Computed properties of FeAlCl6 (R-3m)

FeAlCl6 was modelled from OsTlCl6 (R-3m; itself a constructed crystal) by replacing Tl by Al, then replacing Os by Fe. Relaxed with rVV10 (VASP) in place of rVV10 (our DFT code), this cell has a mean distance from the Os site to its 6 nearest neighbours of 2.36 Å in place of 2.30 Å, so its geometry is uncertain.

Method
r2SCAN+rVV10: meta-GGA DFT (our DFT code), gave the structure
HSE06: hybrid DFT (VASP), at the r2SCAN+rVV10 geometry
rVV10: plane-wave DFT (our DFT code), relaxed for itself
PBEsol+SOC: plane-wave DFT (VASP), at the r2SCAN+rVV10 geometry

Computing times, on virtual CPUs of a shared Intel Xeon server
Method | k-points | One run
r2SCAN+rVV10 (our DFT code) | 3×3×3 | 58 s on 4 CPUs
rVV10 (our DFT code) | 3×3×3 | 88 s on 2 CPUs
PBEsol+SOC (VASP) | 3×3×3 | not given
r2SCAN (VASP) | 3×3×3 | not given
mBEEF (VASP) | 3×3×3 | not given
B3PW91 (VASP) | 2×2×2 | not given
HSE06 (VASP) | 2×2×2 | not given
One run is the wall time to compute the 16-atom cell from scratch, at fixed geometry with those k-points, plus any analysis of its bands, orbitals and charges, which differs between methods.

The spins were started antiparallel, and another order may lie lower.

Structure
data_FeAlCl6
_symmetry_space_group_name_H-M 'R-3m'
_symmetry_Int_Tables_number 166
_cell_length_a 12.151
_cell_length_b 12.151
_cell_length_c 5.885
_cell_angle_alpha 90
_cell_angle_beta 90
_cell_angle_gamma 120
loop_
_atom_site_label
_atom_site_fract_x
_atom_site_fract_y
_atom_site_fract_z
Cl1 0.1745 0.0872 0.2424
Fe1 0 0 0.5
Al1 0 0 0

Properties
Method | Band gap (eV) | Formation energy (eV/atom) | Volume per atom (Å³)
r2SCAN+rVV10 | 1.33 | −1.397 | 31.36
HSE06 | 2.87 | n/a | n/a
rVV10 | 0.00 | −1.189 | 28.07
PBEsol+SOC | 0.31 | n/a | n/a

In r2SCAN+rVV10 the gap is indirect; the valence edge is mainly Cl p; the conduction edge is mainly Fe d. PBEsol+DMFT in the program w2dynamics has no result, as it moved more charge than its fixed density allows.

Stability
At 0 K, r2SCAN+rVV10 finds it unstable, with imaginary vibration at the zone centre (down to 29i cm⁻¹).